Relaxed crystal structures

Sr3(BO3)2 (C2/m), relaxed in r2SCAN:
{"group": "C2/m", "cell": {"a": 9.353, "b": 5.327, "c": 6.67, "beta": 118}, "sites": [["Sr", "2a", 0, 0, 0], ["Sr", "4i", 0.2002, 0, 0.6754], ["B", "4i", 0.4618, 0, 0.2625], ["O", "4i", 0.2959, 0, 0.144], ["O", "8j", 0.049, 0.277, 0.3173]]}
